Relaxed structures from a DFT study of the aqueous oxidation of the Si-Si bond of Si(OSiH3)(SiH3)2-SiH3 (a cluster model of silicon under its native oxide) by H2O2; 3 further explicit waters, multistep oxidation

They can include metastable forms and fragments. Learned potentials proposed many of the starting structures.

The reactants' complex (20 H, 6 O and 5 Si atoms, singlet), relaxed in B3LYP-D4 in a continuum of water:
31
pbc="F F F"
Si 0.598 1.923 1.433
O -0.249 0.975 0.36
Si -1.647 0.038 0.433
Si -2.361 -0.445 -1.755
Si -3.345 1.239 1.54
Si -1.215 -1.951 1.615
O 3.799 -1.277 0.397
O 2.415 -1.429 0.781
O 3.704 1.006 -1.03
O 1.398 -2.062 -1.639
O 1.151 0.655 -2.03
H 1.727 2.522 0.692
H -0.303 2.981 1.952
H 1.09 1.096 2.558
H -3.744 -0.984 -1.669
H -2.372 0.789 -2.584
H -1.495 -1.459 -2.409
H -3.631 2.522 0.844
H -2.96 1.539 2.945
H -4.578 0.409 1.549
H -0.621 -1.65 2.944
H -2.503 -2.665 1.818
H -0.29 -2.839 0.865
H 3.8 -0.403 -0.084
H 1.991 -1.742 -0.066
H 2.809 0.959 -1.444
H 3.674 1.796 -0.468
H 1.234 -1.134 -1.926
H 0.52 -2.471 -1.603
H 0.799 1.172 -2.771
H 0.604 0.888 -1.25

The products' complex (20 H, 6 O and 5 Si atoms, singlet), relaxed in B3LYP-D4 in a continuum of water:
31
pbc="F F F"
Si 1.533 2.54 0.92
O 1.091 1.344 -0.141
Si -0.018 0.969 -1.318
Si -1.169 2.92 -1.982
Si 1.138 -0.102 -3.06
Si -2.288 -0.164 0.488
O 0.599 -1.4 3.174
O -1.096 -0.102 -0.663
O 0.222 -2.868 -0.397
O -0.842 -3.472 2.077
O 2.081 -1.249 0.845
H 1.309 2.052 2.3
H 2.966 2.844 0.714
H 0.709 3.744 0.661
H -2.083 2.581 -3.104
H -1.972 3.476 -0.861
H -0.203 3.951 -2.444
H 1.907 0.918 -3.821
H 0.181 -0.766 -3.982
H 2.083 -1.114 -2.521
H -3.345 0.819 0.152
H -2.841 -1.535 0.483
H -1.717 0.157 1.817
H 0.033 -0.614 3.208
H -0.391 -2.212 -0.768
H 0.949 -2.313 -0.017
H -0.538 -3.318 1.147
H -1.801 -3.339 2.053
H 0.005 -2.125 2.856
H 1.612 -1.25 1.714
H 1.887 -0.371 0.471

An intermediate (20 H, 6 O and 5 Si atoms, singlet), relaxed in B3LYP-D4 in a continuum of water:
31
pbc="F F F"
Si 1.779 3.349 1.963
O 1.367 2.302 0.79
Si 0.414 0.812 0.516
Si 1.292 0.693 -1.666
Si -1.63 1.926 0.842
Si 1.373 -0.433 2.274
O -1.317 -1.428 1.124
O -0.599 -0.839 0.006
O 0.592 -2.974 -1.017
O -2.257 -1.021 -2.058
O -1.063 -3.055 -2.879
H 1.044 4.636 1.816
H 1.471 2.805 3.316
H 3.235 3.646 1.905
H 1.059 1.99 -2.363
H 2.771 0.505 -1.6
H 0.76 -0.377 -2.553
H -1.893 2.856 -0.294
H -2.827 1.037 0.948
H -1.603 2.766 2.075
H 0.605 -0.35 3.549
H 1.529 -1.878 1.952
H 2.736 0.091 2.588
H -2.144 -0.911 1.148
H -3.151 -1.205 -1.731
H 0.509 -3.713 -0.395
H 0.211 -2.172 -0.549
H -1.687 -0.877 -1.244
H -1.636 -2.204 -2.612
H -0.625 -2.872 -3.73
H -0.315 -3.103 -2.124
